Relaxed point defects in TlTe2Er3 (C2/m)

Each is one defect in a periodic cell, named by the atoms that it adds and removes. Nearby atoms may have rearranged, and its site needn't be the most stable one. Unless it was free, the lattice is the bulk crystal's, which may come from another functional.

One Tl vacancy (Er24Te16Tl7), relaxed in r2SCAN+rVV10:
47
Lattice="-6.2092 -6.4588 7.0751 -6.2092 6.4588 7.0751 -2.491 25.8352 -14.1562" pbc="T T T"
Te -3.756 21.465 -10.608
Er -6.246 21.604 -8.745
Er -6.137 25.833 -8.729
Te -4.989 19.386 -7.078
Er -3.815 12.926 -5.429
Er -7.543 19.356 -5.438
Er -7.417 23.615 -5.43
Te -6.234 12.891 -3.565
Te -9.936 19.391 -3.561
Te -9.929 23.725 -3.57
Te -2.476 10.852 -3.534
Te -6.225 17.311 -3.547
Er -1.283 4.239 -1.652
Er -5.013 10.7 -1.688
Er -8.62 12.919 -1.665
Er -5.019 15.126 -1.693
Er -8.74 17.15 -1.678
Er -8.737 21.597 -1.683
Er -12.457 23.62 -1.683
Tl -3.699 4.27 -0.007
Tl -3.733 8.63 -0.004
Tl -7.455 10.762 -0.003
Tl -7.455 15.084 -0.003
Tl -11.211 17.187 0.001
Te -7.455 19.366 -0.003
Tl -11.177 21.548 -0.002
Er -2.454 2.227 1.663
Er -6.169 4.232 1.672
Er -6.173 8.68 1.677
Er -9.897 10.7 1.682
Er -6.289 12.919 1.659
Er -9.891 15.126 1.687
Er -13.622 21.598 1.678
Te -4.944 2.088 3.527
Te -12.443 15.009 3.502
Te -4.973 6.473 3.555
Te -8.676 8.55 3.567
Te -8.676 12.891 3.559
Er -7.497 2.221 5.391
Er -7.366 6.439 5.432
Er -11.095 12.926 5.423
Te -6.209 -0.001 7.075
Tl -6.209 4.308 7.075
Te -9.92 6.469 7.072
Er -8.773 -0.002 8.723
Er -8.661 4.244 8.752
Te -11.19 4.349 10.639
